Relaxed structures: amorphous SiO2/HfO2 with an oxide layer of 75% U and 25% Sr

Each slab has the added oxide between SiO2 below and HfO2 above. Learned potentials melted, quenched and relaxed it. DFT then relaxed only its middle, for up to 12 steps.

A slab (Hf24O116Si24Sr2U6), relaxed in r2SCAN:
172
Lattice="10.5 0 0 0 10.5 0 0 0 30" pbc="T T F"
O 3.696 0.195 5.132
O 1.957 2.213 5.169
O 0.95 10.071 5.218
O 6.264 9.827 5.332
O 7.103 7.134 5.505
O 8.821 9.131 5.515
Si 2.177 0.62 5.592
O 6.562 4.452 5.6
O 9.173 5.46 5.595
O 1.336 4.87 5.686
O 0.394 7.495 5.847
O 3.919 3.954 5.944
Si 5.102 0.3 5.988
Si 2.313 3.588 6.036
Si 7.601 5.665 6.042
Si 7.304 8.705 5.96
Si 10.387 9.056 6.003
O 5.554 1.892 6.108
Si 0.138 5.901 6.196
Si 5.445 3.518 6.402
O 2.238 0.575 7.2
O 10.259 9.547 7.545
O 4.855 10.169 7.472
O 2.057 3.175 7.583
O 6.982 8.707 7.573
O 7.612 5.646 7.664
O 0.058 5.784 7.811
O 5.776 3.847 7.992
Si 1.889 1.726 8.268
Si 5.565 8.991 8.338
O 4.657 7.613 8.377
O 0.335 1.472 8.664
Si 6.919 4.729 8.796
O 2.081 6.709 8.931
Si 10.296 10.442 8.874
Si 0.56 6.211 9.252
O 1.283 9.872 9.379
O 7.874 3.643 9.532
Si 3.495 7.199 9.502
O 2.801 1.789 9.626
O 10.104 7.426 9.718
O 6.02 9.609 9.752
O 6.454 5.649 10.017
O 9.309 9.93 10.023
O 0.407 5.044 10.342
O 7.524 1.275 10.542
O 4.011 6.045 10.482
O 3.207 8.487 10.453
Si 1.926 9.414 10.733
Si 9.769 8.547 10.811
Si 6.306 0.25 10.869
Si 8.021 2.783 10.905
O 4.958 1.117 10.987
Si 3.387 1.447 11.102
Si 5.445 6.045 11.21
O 9.575 2.993 11.355
O 2.575 0.102 11.621
O 0.697 8.786 11.619
Si 10.292 4.429 11.732
O 5.887 7.518 11.691
O 8.519 8.123 11.682
O 7.097 3.187 12.172
O 6.649 9.927 12.239
O 3.228 2.477 12.33
O 9.116 5.388 12.396
Si 7.078 8.364 12.394
O 5.374 5.054 12.462
O 0.974 4.38 12.808
Si 6.26 3.99 13.288
O 2.767 6.892 13.361
Sr 2.84 9.152 13.755
O 7.312 7.772 13.867
O 9.769 9.866 13.855
O 5.316 3.037 14.188
Hf 1.582 5.736 14.165
O 10.451 7.082 14.168
O 1.782 0.93 14.263
O 7.22 4.804 14.337
U 8.723 6.196 14.326
O 4.375 0.482 14.379
U 3.437 2.155 14.45
O 9.458 2.412 14.357
U 10.118 0.793 14.922
O 2.801 4.286 15.173
O 10.113 4.799 15.386
O 0.832 2.273 16.242
O 1.89 6.393 16.26
O 8.383 6.863 16.25
O 2.938 9.034 16.286
O 7.516 9.808 16.544
O 3.565 1.799 16.568
O 0.153 9.818 16.608
Si 2.76 5.048 16.663
O 8.98 1.518 16.853
U 9.903 3.535 17.007
Sr 5.053 10.216 17.174
O 8.182 4.269 17.342
O 4.194 5.383 17.288
U 1.606 8.574 17.539
O 1.884 4.101 17.667
Hf 2.12 1.942 17.924
U 8.587 10.171 17.988
Hf 8.346 6.293 18.106
O 10.174 5.528 18.399
O 5.292 8.113 18.613
O 2.459 10.484 18.612
O 2.626 7.327 18.737
O 6.815 0.631 18.808
O 0.111 2.533 18.813
O 8.028 8.186 18.765
O 0.206 8.146 18.861
Hf 4.564 6.308 19.026
O 6.621 5.833 19.054
O 9.785 10.497 19.438
O 3.2 2.304 19.5
Hf 1.166 5.946 19.749
O 3.054 5.3 19.962
Hf 6.479 8.246 20.325
O 8.624 4.227 20.445
O 5.012 9.838 20.632
Hf 3.073 0.359 20.703
Hf 6.582 0.772 20.806
Hf 10.056 2.89 20.751
O 5.168 4.165 20.758
O 1.036 4.288 20.866
Hf 6.91 5.099 20.949
O 7.82 9.65 20.938
Hf 3.242 3.611 21.017
Hf 10.234 8.973 20.971
O 1.468 9.675 21.049
O 5.192 6.865 21.09
O 7.981 6.932 21.232
O 0.783 7.173 21.213
O 1.515 1.825 21.335
O 8.31 1.795 21.311
O 4.654 1.716 21.374
O 3.035 0.317 22.922
O 6.54 0.317 22.922
O 10.038 0.316 22.923
O 3.043 5.568 22.922
O 6.544 5.567 22.919
O 10.04 5.566 22.921
O 3.043 2.844 23.122
O 6.545 2.845 23.119
O 10.043 2.845 23.12
O 3.042 8.096 23.116
O 6.541 8.095 23.113
O 10.043 8.094 23.116
Hf 1.292 1.733 23.408
Hf 4.795 1.734 23.406
Hf 8.293 1.732 23.408
Hf 1.293 6.983 23.403
Hf 4.792 6.983 23.402
Hf 8.292 6.983 23.401
Hf 3.044 4.319 24.508
Hf 6.545 4.322 24.506
Hf 10.043 4.319 24.508
Hf 3.041 9.57 24.506
Hf 6.541 9.567 24.505
Hf 10.04 9.569 24.506
O 1.29 0.364 24.88
O 4.789 0.365 24.878
O 8.29 0.365 24.883
O 1.292 3.172 24.936
O 4.796 3.175 24.933
O 8.293 3.176 24.933
O 1.293 5.614 24.877
O 4.795 5.615 24.875
O 8.292 5.618 24.879
O 1.291 8.424 24.928
O 4.792 8.423 24.929
O 8.29 8.424 24.925

A slab (Hf24O116Si24Sr2U6), relaxed in r2SCAN:
172
Lattice="10.5 0 0 0 10.5 0 0 0 30" pbc="T T F"
O 8.274 3.358 5.109
O 6.327 1.685 5.19
O 5.627 4.313 5.424
O 10.084 5.055 5.518
O 1.891 0.118 5.649
O 4.597 10.316 5.55
Si 6.782 3.162 5.681
O 0.167 2.249 5.823
Si 9.652 3.538 5.965
O 1.067 7.062 5.971
O 9.02 7.674 5.99
O 9.786 10.264 5.95
Si 5.993 0.391 6.118
O 7.184 9.766 6.053
O 3.271 8.268 6.19
O 3.303 5.57 6.266
Si 10.114 6.482 6.328
Si 3.222 9.884 6.27
Si 0.534 0.724 6.353
Si 8.67 9.215 6.481
Si 4.653 4.762 6.69
Si 2.508 6.942 6.683
O 6.888 3.154 7.309
O 4.352 3.371 7.527
O 9.363 3.619 7.548
O 5.704 0.952 7.642
O 5.41 5.811 7.656
O 3.261 10.345 7.822
O 9.987 6.098 7.92
O 0.81 0.624 7.982
Si 5.638 2.513 8.115
O 8.748 9.251 8.102
O 2.224 7.022 8.275
Si 9.175 4.836 8.587
O 6.569 7.898 8.6
Si 2.168 0.381 8.872
O 7.698 5.417 8.851
Si 6.348 6.304 8.856
Si 7.721 8.818 9.262
O 2.635 1.812 9.601
O 5.734 2.748 9.712
Si 1.955 6.955 9.848
O 9.808 4.317 9.957
O 1.975 9.947 10.129
O 7.147 10.062 10.107
O 5.758 6.116 10.332
O 0.651 7.788 10.285
O 8.573 7.884 10.302
O 1.637 5.436 10.385
O 3.327 7.417 10.589
Si 0.489 4.489 11.016
O 8.521 1.979 11.136
Si 9.912 8.404 11.059
Si 2.509 2.182 11.157
Si 5.442 2.825 11.307
O 9.749 9.958 11.409
O 1.215 3.118 11.481
O 3.837 3.032 11.596
U 7.899 0.464 11.877
Si 6.06 5.763 11.857
O 6.019 4.165 12.041
O 5.997 1.516 12.061
Si 3.586 7.524 12.165
O 2.521 1.051 12.345
O 10.179 5.077 12.33
O 7.552 6.169 12.408
O 9.836 7.614 12.537
O 4.857 6.584 12.635
O 3.735 9.074 12.68
Si 9.102 6.163 12.847
O 2.198 6.932 12.828
O 7.419 9.256 13.105
Si 2.77 10.242 13.248
O 1.294 9.659 13.682
O 8.806 0.925 13.871
O 8.776 3.513 14.263
O 9.194 6.295 14.479
U 1.113 7.474 14.49
Sr 3.384 3 14.61
O 3.317 0.403 14.673
Hf 0.044 0.645 14.849
O 5.905 2.47 14.913
O 6.069 7.561 14.896
U 7.803 8.44 14.94
O 0.781 2.48 14.975
O 1.18 5.502 15.121
O 2.889 7.732 15.137
O 9.812 9.104 15.249
U 9.832 4.183 15.605
U 7.438 1.784 15.699
O 6.817 10.085 15.948
O 3.585 4.943 16.055
Hf 4.65 6.591 16.109
Si 3.019 0.244 16.319
O 9.221 1.152 16.352
O 1.421 10.317 16.395
O 8.26 3.624 16.738
O 8.222 7.724 16.719
O 0.721 7.364 16.791
O 3.297 1.738 16.928
O 4.092 9.761 16.981
O 0.053 4.678 17.319
O 6.119 6.264 17.291
O 6.446 1.623 17.439
Hf 1.99 5.54 17.385
O 3.403 7.018 17.554
U 10.496 8.911 17.781
Hf 5.857 10.255 17.904
O 2.323 3.991 18.615
Hf 7.132 7.365 18.582
O 7.576 9.508 18.568
Hf 3.648 2.476 18.834
O 10.148 10.479 18.766
O 5.116 3.797 18.857
O 5.357 8.342 18.878
O 1.837 9.018 18.895
O 9.331 7.936 19.127
O 1.643 6.362 19.279
Hf 3.466 7.748 19.454
O 5.09 0.897 19.552
Sr 8.726 3.638 19.667
O 2.294 1.415 19.849
O 7.075 5.891 19.895
O 8.053 1.226 20.259
Hf 8.718 9.869 20.361
Hf 5.454 4.813 20.475
O 3.911 6.163 20.504
Hf 1.954 4.818 20.559
Hf 1.802 10.223 20.583
O 3.605 3.621 21.026
O 0.268 3.921 20.96
O 3.398 9.09 21.006
Hf 6.252 1.118 21.095
O 6.729 3.259 21.089
O 0.056 9.363 21.11
O 6.95 9.488 21.131
O 1.835 5.085 22.705
O 5.337 5.089 22.706
O 8.828 5.089 22.707
O 1.835 10.334 22.7
O 5.336 10.337 22.702
O 8.826 10.338 22.701
O 1.838 2.558 22.896
O 5.34 2.56 22.901
O 8.838 2.562 22.899
O 1.837 7.808 22.898
O 5.338 7.81 22.902
O 8.836 7.811 22.899
Hf 0.088 3.674 23.187
Hf 3.588 3.674 23.187
Hf 7.088 3.678 23.19
Hf 0.088 8.922 23.183
Hf 3.589 8.923 23.184
Hf 7.087 8.927 23.187
Hf 1.838 1.086 24.283
Hf 5.339 1.087 24.287
Hf 8.837 1.088 24.285
Hf 1.838 6.337 24.288
Hf 5.339 6.338 24.291
Hf 8.836 6.339 24.291
O 0.089 2.234 24.712
O 3.587 2.233 24.713
O 7.089 2.235 24.714
O 0.086 5.043 24.658
O 3.588 5.043 24.661
O 7.085 5.045 24.669
O 0.088 7.485 24.713
O 3.587 7.485 24.715
O 7.089 7.486 24.716
O 0.085 10.293 24.653
O 3.587 10.292 24.655
O 7.086 10.294 24.663

A slab (Hf24O116Si24Sr2U6), relaxed in r2SCAN:
172
Lattice="10.5 0 0 0 10.5 0 0 0 31" pbc="T T F"
O 10.432 10.447 5.44
O 2.629 0.649 5.541
O 0.204 5.222 5.538
O 7.85 9.579 5.563
O 0.784 2.546 5.718
O 2.8 4.302 5.657
O 8.093 5.905 5.729
O 5.471 4.987 5.769
O 6.049 7.687 5.922
O 9.876 7.841 5.891
O 5.212 10.276 5.937
Si 1.084 0.961 6.021
Si 1.238 4.073 6.119
Si 9.383 9.387 6.133
Si 6.55 6.152 6.236
Si 9.622 6.257 6.238
O 4.524 2.376 6.253
Si 6.425 9.243 6.321
Si 4.026 0.804 6.409
Si 4.257 4.004 6.353
O 1.032 0.646 7.609
O 1.184 4.244 7.731
O 9.28 9.691 7.738
O 6.723 6.075 7.83
O 3.598 0.367 7.943
O 4.113 4.438 7.91
O 9.85 6.064 7.857
O 6.734 9.429 7.923
Si 2.177 0.593 8.731
Si 8.024 10.09 8.686
O 7.815 1.216 8.777
Si 0.467 5.274 8.751
O 7.907 3.881 8.871
O 5.628 2.714 9.056
Si 7.209 5.34 9.16
Si 4.73 4.03 9.308
O 1.322 6.626 9.334
O 1.843 9.427 9.266
Si 7.174 2.539 9.455
O 5.795 5.092 9.93
O 1.923 1.486 9.985
O 0.176 4.39 10.064
O 8.166 6.175 10.147
Si 1.733 8.048 10.082
O 8.346 9.489 10.162
O 3.505 3.981 10.322
O 3.162 7.802 10.87
O 7.202 2.556 11.073
O 0.642 8.333 11.339
Sr 0.22 0.768 11.476
O 6.204 9.602 11.619
Si 0.402 4.441 11.669
Si 7.784 9.211 11.672
Si 8.323 6.051 11.765
Si 3.621 4.365 11.88
O 9.88 5.663 12.144
O 1.977 4.447 12.197
O 7.964 7.623 12.22
O 7.319 4.883 12.308
O 4.157 5.818 12.302
O 10.338 3.102 12.374
Si 6.587 3.401 12.361
O 4.929 3.471 12.394
Si 3.558 7.294 12.36
O 8.553 10.164 12.717
O 4.014 0.205 12.831
Si 5.269 9.685 12.95
Si 0.962 8.299 12.959
O 4.662 8.19 13.135
O 2.196 7.301 13.244
O 1.474 9.851 13.238
O 7.076 2.494 13.602
Si 2.757 0.229 13.887
O 2.104 1.72 13.932
O 10.225 7.897 13.89
O 6.244 10.065 14.196
O 9.848 1.392 14.332
Hf 7.801 0.888 14.486
U 0.424 2.96 14.56
O 7.613 6.196 14.679
O 1.271 4.592 14.933
U 8.359 7.956 14.959
O 3.162 10.054 15.277
O 8.932 9.704 15.491
O 9.293 3.763 15.767
O 6.802 8.288 16.135
O 7.633 1.718 16.311
O 5.891 4.266 16.347
O 1.422 7.63 16.273
Hf 7.8 5.096 16.514
O 9.298 6.605 16.52
O 0.836 2.101 16.562
Sr 0.944 10.049 16.687
O 4.389 7.238 16.794
U 4.814 9.102 16.803
O 5.516 0.333 16.873
U 0.951 5.97 16.91
O 3.928 2.367 17.116
O 2.885 4.983 17.214
Hf 5.916 2.416 17.424
Hf 9.389 2.436 17.563
Hf 4.829 5.399 17.728
O 0.446 4.248 17.787
Hf 2.28 2.829 17.945
O 3.043 9.424 17.874
O 9.454 0.477 18.032
O 6.832 6.013 18.045
O 7.906 3.723 18.074
O 5.899 8.894 18.722
O 0.727 6.478 18.848
O 5.37 3.766 18.917
O 1.658 1.162 18.99
O 6.839 1.395 19.084
U 7.811 10.154 19.27
O 10.031 2.789 19.466
O 8.507 8.507 19.518
O 2.445 4.08 19.583
O 4.313 0.895 19.785
O 4.891 6.043 19.809
Hf 2.949 10.074 19.763
Hf 7.092 4.93 19.913
U 0.494 4.772 20.238
O 9.135 5.229 20.202
O 3.757 8.442 20.488
Hf 5.607 8.002 20.606
Hf 0.266 1.243 20.664
O 8.956 0.463 20.768
Hf 5.547 1.846 20.978
O 6.831 3.355 21.057
Hf 3.779 4.856 21.087
O 1.97 6.001 21.112
O 6.454 10.018 21.136
O 1.472 10.153 21.158
O 6.985 6.502 21.253
O 1.106 2.961 21.351
O 4.023 2.982 21.502
O 5.171 5.209 22.7
O 5.437 8.216 22.679
O 0.193 4.884 22.755
O 0.173 1.134 22.869
O 2.697 8.229 22.929
O 5.509 1.263 22.986
O 2.775 4.767 22.988
O 0.247 8.136 22.951
O 2.714 1.111 23.074
Hf 1.874 2.974 23.215
Hf 1.668 6.429 23.234
Hf 6.701 9.923 23.221
O 7.969 4.467 23.278
Hf 1.586 9.925 23.298
Hf 6.91 6.293 23.405
O 7.945 8.319 23.449
O 8.02 0.835 23.874
Hf 4.184 8.201 24.343
Hf 6.822 2.772 24.364
Hf 9.548 4.653 24.462
Hf 4.304 4.902 24.497
Hf 9.606 7.994 24.5
Hf 4.236 1.015 24.595
Hf 9.781 1.315 24.595
O 0.545 2.978 24.741
O 3.461 2.979 24.666
O 0.354 6.405 24.803
O 3.041 6.519 24.832
O 5.533 6.731 24.779
O 5.479 9.738 24.791
O 8.414 6.345 24.922
O 2.93 9.862 24.904
O 10.453 9.89 24.948
O 8.632 2.925 25.303
O 5.992 4.258 25.283
O 5.762 1.706 25.603

A slab (Hf24O116Si24Sr2U6), relaxed in r2SCAN:
172
Lattice="10.5 0 0 0 10.5 0 0 0 30" pbc="T T F"
O 8.019 7.15 5.075
O 6.321 9.27 5.18
O 5.318 6.712 5.326
O 8.17 0.663 5.53
O 4.869 4.063 5.467
O 5.598 1.404 5.702
O 0.346 6.641 5.722
Si 6.573 7.713 5.653
O 3.066 2.214 5.88
Si 6.651 0.181 5.967
O 2.818 5.676 5.973
O 0.367 1.914 6.118
Si 4.449 5.534 6.067
Si 9.285 6.987 6.113
Si 4.62 2.615 6.2
O 8.524 3.012 6.299
Si 9.27 1.555 6.395
O 1.88 10.378 6.445
Si 1.857 1.486 6.677
Si 1.638 6.504 6.724
O 9.398 8.479 6.766
O 8.886 5.684 6.996
O 2.342 7.92 7.044
O 6.735 7.722 7.272
Si 8.494 4.187 7.412
O 6.513 10.289 7.565
O 9.37 0.597 7.718
O 4.791 5.529 7.662
Si 1.972 9.331 7.679
O 4.869 2.918 7.801
Si 9.541 9.507 8.022
O 7.057 4.287 8.112
O 1.124 5.967 8.19
O 2.27 1.735 8.265
O 9.59 3.572 8.44
Si 6.81 8.898 8.382
Si 5.484 4.293 8.457
O 0.569 9.319 8.515
O 3.149 9.835 8.671
O 8.361 9.062 9.012
O 2.736 4.221 9.352
Si 2.029 5.688 9.524
Si 2.192 2.704 9.582
O 5.946 8.707 9.675
Si 9.622 2.813 9.883
O 3.209 6.8 9.968
Si 2.899 0.078 10.147
O 9.508 1.187 10.129
O 5.659 4.114 10.085
O 0.726 2.986 10.238
O 3.131 1.694 10.461
O 6.516 1.584 10.57
O 8.385 3.495 10.679
O 1.358 10.38 10.685
Si 6.759 3.101 10.859
O 1.341 5.899 11.043
Si 10.329 0.196 11.145
O 3.822 9.887 11.322
Sr 7.086 9.958 11.28
Si 2.746 6.653 11.541
O 9.469 9.553 11.753
O 3.678 5.586 12.347
O 0.003 1.354 12.409
O 6.595 3.406 12.484
O 2.609 7.936 12.58
O 2.091 3.471 12.807
Si 3.266 9.465 12.772
Si 3.261 4.439 13.401
O 2.161 10.433 13.443
O 5.889 1.117 13.75
U 1.206 1.867 13.791
Si 5.907 2.782 13.774
O 4.424 3.433 13.881
O 4.46 9.4 13.877
O 9.921 3.166 14.454
O 6.917 9.162 14.486
Si 5.674 10.23 14.62
O 2.639 5.241 14.692
O 6.728 3.203 15.123
Sr 1.461 7.692 15.258
O 0.158 0.854 15.355
O 2.205 2.376 15.377
U 8.748 2.435 15.797
Hf 7.758 8.126 15.989
O 8.161 0.613 16.054
O 5.481 0.101 16.185
O 9.579 7.412 16.179
O 8.54 4.406 16.502
O 2.101 9.841 16.454
O 4.558 4.49 16.632
O 0.82 5.361 16.685
U 2.661 4.724 16.791
O 6.911 6.569 16.841
O 3.141 6.85 17.011
U 1.422 0.94 17.128
Hf 6.464 4.284 17.384
O 10.379 2.319 17.467
O 7.279 2.451 17.527
Hf 9.463 5.803 17.637
Hf 6.762 0.481 17.745
O 7.419 8.992 17.705
O 2.765 2.703 17.808
O 0.291 0.076 18.704
O 7.558 5.148 18.788
O 2.653 0.395 18.939
O 2.425 5.314 18.897
O 5.044 8.637 18.913
Hf 6.893 7.319 18.983
O 1.645 8.202 18.966
O 8.382 0.677 19.114
O 5.315 0.801 19.118
O 5.315 3.552 19.114
O 10.17 4.548 19.088
O 5.12 6.157 19.051
U 3.398 7.377 19.059
O 8.91 7.062 19.151
Hf 3.751 2.16 19.534
Hf 9.831 2.275 19.539
O 1.259 2.721 20.106
U 1.447 9.95 20.383
O 6.99 8.712 20.505
O 8.522 3.232 20.586
Hf 8.744 5.159 20.615
Hf 1.632 4.602 20.655
Hf 5.061 4.871 20.69
O 3.325 8.788 20.741
Hf 5.199 9.961 20.689
Hf 8.509 10.034 20.755
O 3.511 3.575 20.948
O 10.441 8.909 20.916
O 10.204 0.907 21.125
O 6.858 5.968 21.117
O 3.438 6.101 21.096
O 3.612 0.835 21.169
O 0.06 5.822 21.249
O 6.87 0.615 21.282
O 1.679 4.851 22.833
O 5.174 4.853 22.835
O 8.683 4.855 22.835
O 1.674 10.102 22.828
O 5.184 10.103 22.829
O 8.678 10.105 22.828
O 1.682 2.13 23.016
O 5.177 2.131 23.021
O 8.68 2.13 23.021
O 1.68 7.377 23.026
O 5.179 7.379 23.023
O 8.677 7.379 23.024
Hf 3.429 1.013 23.307
Hf 6.928 1.014 23.309
Hf 10.43 1.011 23.308
Hf 3.428 6.26 23.318
Hf 6.928 6.263 23.315
Hf 10.428 6.261 23.318
Hf 1.681 3.595 24.414
Hf 5.178 3.596 24.416
Hf 8.682 3.596 24.414
Hf 1.679 8.846 24.412
Hf 5.18 8.848 24.412
Hf 8.678 8.85 24.413
O 3.428 2.443 24.841
O 6.928 2.449 24.837
O 10.432 2.446 24.834
O 3.424 4.886 24.792
O 6.929 4.889 24.786
O 10.433 4.889 24.792
O 3.431 7.697 24.844
O 6.927 7.7 24.841
O 10.427 7.699 24.841
O 3.426 10.137 24.775
O 6.931 10.142 24.784
O 10.428 10.14 24.783

A slab (Hf24O116Si24Sr2U6), relaxed in r2SCAN:
172
Lattice="10.5 0 0 0 10.5 0 0 0 30" pbc="T T F"
O 5.676 0.878 5.052
O 5.989 3.707 5.184
O 4.788 8.552 5.268
O 7.83 5.786 5.46
O 5.156 6.067 5.815
Si 5.959 2.256 5.934
O -0.001 6.681 5.907
O 2.629 6.923 5.947
Si 5.198 10.013 5.871
Si 6.423 5.077 5.96
Si 4.192 7.309 6.174
O 2.158 2.069 6.329
O 1.403 4.589 6.324
Si 8.938 6.659 6.315
O 8.448 8.192 6.308
O 8.978 0.225 6.543
O 3.774 10.405 6.54
O 7.445 2.252 6.558
Si 1.363 6.176 6.647
O 10.113 2.678 6.85
O 6.44 9.789 6.893
O 4.737 2.256 7.035
Si 1.163 3.161 7.01
Si 3.377 1.341 7.124
Si 8.029 9.513 7.1
Si 8.837 1.728 7.155
O 6.666 4.734 7.555
O 8.926 6.031 7.825
O 4.245 7.67 7.772
O 1.363 6.406 8.275
O 6.693 7.176 8.396
Si 7.486 5.762 8.509
O 2.813 1.052 8.622
O 1.645 3.34 8.566
O 8.263 9.516 8.711
O 8.643 1.626 8.762
Si 5.213 7.354 9.012
Si 2.39 2.326 9.632
Si 8.164 0.332 9.668
Si 1.164 6.563 9.839
O 4.773 6.098 9.973
O 5.385 8.639 9.951
O 7.712 5.509 10.083
O 10.095 6.811 10.127
O 6.645 0.406 10.33
O 2.064 7.853 10.291
O 3.76 2.626 10.462
O 1.595 5.215 10.633
O 1.211 2.499 10.783
O 9.21 0.186 10.868
Si 9.082 5.8 10.913
O 9.694 4.299 10.987
Si 5.589 9.823 11.004
Si 0.75 3.986 11.312
O 3.988 10.202 11.281
Si 4.689 5.894 11.605
O 1.136 10.252 11.936
U 2.593 8.829 12.041
Si 4.018 2.973 12.072
O 3.811 4.615 12.06
Si 10.036 0.001 12.241
O 4.01 7.309 12.178
O 8.987 6.562 12.337
O 6.062 5.763 12.443
O 6.152 9.425 12.464
O 5.432 2.723 12.764
O 1.046 7.666 12.769
O 0.857 4.051 12.921
O 2.902 2.195 12.952
O 9.447 9.15 12.951
O 9.859 1.306 13.14
Si 9.925 7.607 13.17
Sr 7.379 1.46 13.694
O 3.654 9.233 13.937
U 1.197 2.461 14.196
U 5.43 8.357 14.288
O 7.363 3.887 14.457
U 5.843 4.852 14.468
O 4.455 6.046 14.616
O 6.783 7.149 14.684
O 9.824 7.111 14.666
O 1.521 0.829 15.101
O 6.636 9.886 15.085
O 2.451 3.724 15.337
O 10.225 3.088 15.432
O 8.63 1.019 15.903
Si 10.031 7.381 16.254
O 4.76 8.418 16.343
O 5.138 3.918 16.374
O 8.951 8.646 16.547
O 0.958 7.873 16.645
Sr 2.391 9.629 16.669
O 9.387 6.104 16.994
U 7.711 10.104 16.974
Hf 3.143 4.04 17.102
Hf 9.721 2.302 17.193
O 7.804 3.365 17.232
O 6.347 0.896 17.355
O 3.609 5.971 17.454
O 6.445 6.405 17.466
O 1.234 2.313 17.59
O 3.942 2.425 18.061
Hf 5.972 2.756 18.086
Hf 8.241 5.094 18.197
U 4.948 7.314 18.165
O 9.23 0.496 18.334
O 6.855 8.873 18.734
O 9.589 3.58 18.826
O 3.557 8.627 18.769
O 1.462 10.485 19.135
O 6.44 4.481 19.181
Hf 2.242 1.982 19.306
O 2.406 4.123 19.275
O 6.094 1.867 19.861
O 9.243 5.79 19.87
O 4.366 6.349 20.068
Si 7.551 8.505 20.189
Hf 10.064 0.275 20.295
O 3.59 0.805 20.332
O 9.19 8.512 20.256
Hf 2.584 9.407 20.488
O 0.677 2.041 20.611
O 6.942 7.058 20.584
O 1.583 7.155 20.601
O 8.729 1.603 20.819
Hf 9.534 3.382 20.802
Hf 2.648 5.374 20.775
Hf 6.028 5.29 20.961
Hf 5.55 0.51 21.073
Hf 10.179 6.791 21.153
O 7.193 9.711 21.228
O 4.287 4.339 21.524
O 7.775 4.28 21.535
O 0.656 4.748 21.457
O 4.361 9.342 21.492
O 0.805 9.601 21.484
O 2.516 0.457 23.11
O 6.016 0.46 23.111
O 9.508 0.462 23.111
O 2.517 5.707 23.109
O 6.014 5.71 23.109
O 9.508 5.711 23.11
O 2.52 3.181 23.301
O 6.021 3.183 23.307
O 9.52 3.185 23.307
O 2.521 8.431 23.303
O 6.021 8.434 23.307
O 9.519 8.435 23.307
Hf 0.77 4.297 23.593
Hf 4.27 4.298 23.594
Hf 7.769 4.301 23.596
Hf 0.771 9.547 23.594
Hf 4.271 9.548 23.595
Hf 7.769 9.551 23.598
Hf 2.52 1.712 24.694
Hf 6.02 1.713 24.697
Hf 9.519 1.715 24.696
Hf 2.521 6.961 24.692
Hf 6.02 6.961 24.695
Hf 9.519 6.964 24.695
O 0.767 0.418 25.064
O 4.271 0.418 25.066
O 7.765 0.421 25.071
O 0.773 2.859 25.12
O 4.268 2.86 25.121
O 7.771 2.863 25.122
O 0.767 5.668 25.062
O 4.27 5.667 25.065
O 7.765 5.671 25.069
O 0.773 8.109 25.119
O 4.27 8.109 25.121
O 7.771 8.112 25.123
